Relaxed point defects in Ti8C2N (C2/m)

Each is one defect in a periodic cell, named by the atoms that it adds and removes. Nearby atoms may have rearranged, and its site needn't be the most stable one. Unless it was free, the lattice is the bulk crystal's, which may come from another functional.

Yb in place of one Ti atom (C12N6Ti47Yb, net moment 1.1 μB), relaxed in r2SCAN:
66
Lattice="9.5002 0 0.0091 -4.6342 -3.5409 -9.074 0.1159 7.0819 -9.0695" pbc="T T T"
Yb -0.927 3.54 -17.01
C 1.371 3.541 -17.008
Ti 3.359 3.542 -16.938
Ti -0.812 1.461 -14.657
Ti 3.936 2.075 -14.67
Ti -2.931 3.537 -14.749
Ti 1.231 3.539 -14.696
C -0.891 3.54 -14.601
N 0.182 -0.001 -13.599
N 4.913 3.541 -13.582
C -3.523 0.001 -12.463
Ti 3.877 0.001 -12.47
Ti 1.166 1.46 -12.503
Ti 5.898 2.073 -12.494
Ti 5.91 5.006 -12.504
Ti 1.161 5.615 -12.519
Ti -1.485 0.006 -12.422
Ti -0.867 3.534 -12.424
C 1.231 3.538 -12.431
Ti 3.262 3.529 -12.406
Ti 1.777 0.01 -10.256
Ti 3.868 -2.075 -10.16
Ti -0.853 -1.459 -10.201
C 3.814 0.001 -10.214
Ti 5.914 -0.002 -10.197
Ti -0.866 1.463 -10.155
Ti 3.885 2.074 -10.151
C -0.937 3.538 -10.196
Ti 1.167 3.541 -10.187
Ti 6.526 3.526 -10.243
Ti 3.898 5.001 -10.193
Ti -0.885 5.618 -10.158
N 0.114 -0.008 -9.073
N 4.862 3.549 -9.064
Ti 5.804 -2.059 -7.984
Ti 1.131 -1.467 -7.991
Ti 1.101 1.456 -7.983
Ti 5.85 2.085 -7.976
Ti 5.881 5.008 -7.982
Ti 1.053 5.601 -7.985
Ti -1.544 0.019 -7.889
Ti 3.815 0.001 -7.939
C 5.921 0.011 -7.926
Ti -0.936 3.539 -7.935
C 1.17 3.53 -7.918
Ti 3.206 3.525 -7.881
Ti 1.718 0.003 -5.727
C 3.755 0.002 -5.693
Ti 5.863 -0.003 -5.672
Ti 1.107 3.545 -5.661
Ti 6.469 3.541 -5.716
C 8.503 3.539 -5.666
Ti 3.82 -2.078 -5.605
Ti -0.932 -1.462 -5.592
Ti -0.927 1.464 -5.622
Ti 3.827 2.081 -5.619
N 0.064 0.001 -4.536
Ti 3.775 0.006 -3.451
Ti 1.041 1.47 -3.46
Ti 5.808 2.08 -3.451
C 5.872 0.002 -3.413
Ti 7.906 0.004 -3.343
C 3.688 0.001 -1.28
Ti 1.637 0.003 -1.233
Ti 5.803 0.003 -1.162
N 0.002 0 -0.021

Yb in place of one C atom (C11N6Ti48Yb, net moment 1.7 μB), relaxed in r2SCAN:
66
Lattice="9.5002 0 0.0091 -4.6342 -3.5409 -9.074 0.1159 7.0819 -9.0695" pbc="T T T"
Ti -0.907 3.539 -17.391
Ti 3.349 3.541 -16.964
C 1.212 3.545 -16.938
Ti -3.04 3.545 -14.874
Yb -0.315 3.548 -14.78
Ti -1.02 1.248 -14.654
Ti 4.045 2.07 -14.671
Ti 1.897 3.534 -14.722
N 4.977 3.542 -13.539
C 1.131 3.535 -12.555
Ti 1.079 5.584 -12.559
Ti 3.871 0.007 -12.452
Ti 1.082 1.487 -12.526
Ti 6.009 2.083 -12.507
Ti 6.017 5.006 -12.522
Ti -1.5 -0.067 -12.381
C -3.534 0.002 -12.441
Ti 3.288 3.537 -12.403
Ti -0.989 3.541 -12.12
Ti 1.765 0.01 -10.255
Ti -0.879 -1.452 -10.196
C 3.803 0.007 -10.199
Ti 5.903 0.016 -10.188
Ti 3.868 2.075 -10.152
Ti 1.176 3.527 -10.175
Ti 6.501 3.563 -10.191
Ti 3.874 4.985 -10.202
Ti 3.872 -2.061 -10.128
Ti -0.888 1.458 -10.118
C -0.94 3.547 -10.063
Ti -0.871 5.633 -10.115
N 0.107 -0.011 -9.072
N 4.836 3.549 -9.061
Ti -3.596 -2.076 -8.021
Ti 1.031 -1.489 -7.974
Ti 1.092 1.452 -7.973
Ti 5.829 2.084 -7.964
Ti 1.157 5.619 -8.003
Ti -1.553 0.014 -7.888
Ti 3.812 -0.003 -7.939
C 5.911 0.011 -7.929
C 1.167 3.531 -7.911
Ti 3.195 3.515 -7.88
Ti -0.93 3.556 -7.902
Ti 5.756 5.041 -7.948
Ti 1.702 -0.031 -5.728
C 3.744 -0.012 -5.684
Ti 5.861 0.061 -5.662
Ti 6.45 3.585 -5.71
Ti 3.927 -2.069 -5.609
Ti -1.135 -1.236 -5.59
Ti -0.972 1.501 -5.617
Ti 3.786 2.048 -5.618
Ti 1.108 3.485 -5.648
C 8.49 3.557 -5.644
N 0.039 0.03 -4.529
N 4.787 3.52 -4.516
Ti 1.024 1.466 -3.461
Ti 3.776 -0.005 -3.434
C 5.874 0.009 -3.394
Ti 5.788 2.092 -3.445
Ti 7.902 0.078 -3.294
Ti 1.633 -0.014 -1.266
C 3.697 -0.005 -1.29
Ti 5.816 -0.002 -1.152
N 0.03 0.008 -0.016

Yb in place of one N atom (C12N5Ti48Yb), relaxed in r2SCAN:
66
Lattice="9.5002 0 0.0091 -4.6342 -3.5409 -9.074 0.1159 7.0819 -9.0695" pbc="T T T"
Ti 3.229 3.105 -17.001
Ti -0.736 3.287 -17.047
C 1.28 3.475 -17.012
C -0.931 3.542 -14.819
Ti -2.985 3.566 -14.817
Ti -0.861 1.44 -14.664
Ti 3.934 2.049 -14.688
Ti 1.202 3.445 -14.724
N 4.89 3.512 -13.597
C -3.514 -0.037 -12.463
Ti 3.877 0.029 -12.492
Ti 1.118 1.436 -12.535
Ti 5.927 2.041 -12.542
Ti -0.89 3.543 -12.503
C 1.215 3.514 -12.476
Ti 5.829 4.96 -12.505
Ti 1.2 5.584 -12.512
Ti -1.481 -0.088 -12.414
Ti 3.248 3.395 -12.399
Ti 3.599 -2.075 -10.511
Ti 1.803 0.083 -10.265
Ti 6.529 3.585 -10.256
Ti -0.794 -1.465 -10.158
C 3.85 -0.059 -10.178
Ti 5.939 -0.025 -10.21
Ti -0.848 1.474 -10.211
Ti 3.914 2.062 -10.172
C -0.934 3.533 -10.241
Ti 1.166 3.514 -10.228
Ti 3.833 4.974 -10.171
Ti -0.839 5.585 -10.224
N 0.161 0.015 -9.088
N 4.849 3.513 -9.105
Yb 4.617 -2.018 -8.124
Ti 1.109 -1.527 -7.998
Ti 1.104 1.471 -7.998
Ti 5.826 2.07 -8.006
Ti -0.929 3.528 -7.959
Ti 5.749 4.916 -7.97
Ti 1.144 5.586 -8.006
Ti -2.486 -1.844 -7.876
C 5.933 -0.038 -7.927
Ti -1.452 0.277 -7.888
Ti 3.724 0.373 -7.918
C 1.172 3.548 -7.935
Ti 3.208 3.461 -7.879
Ti -0.832 -1.477 -5.659
C 3.759 -0.04 -5.696
Ti 5.847 -0.041 -5.665
Ti 1.716 0.055 -5.748
Ti 1.104 3.517 -5.656
Ti 6.46 3.549 -5.74
C 8.505 3.526 -5.672
Ti -0.926 1.474 -5.551
Ti 3.835 2.062 -5.592
Ti 3.652 -2.12 -5.506
N 0.095 -0.033 -4.541
N 4.813 3.512 -4.534
Ti 5.831 2.033 -3.452
Ti 7.874 -0.205 -3.418
Ti 3.731 0.01 -3.398
C 5.839 -0.047 -3.416
Ti 1.009 1.422 -3.405
Ti 5.763 -0.118 -1.167
C 3.653 -0.009 -1.145
Ti 1.617 0.067 -1.141
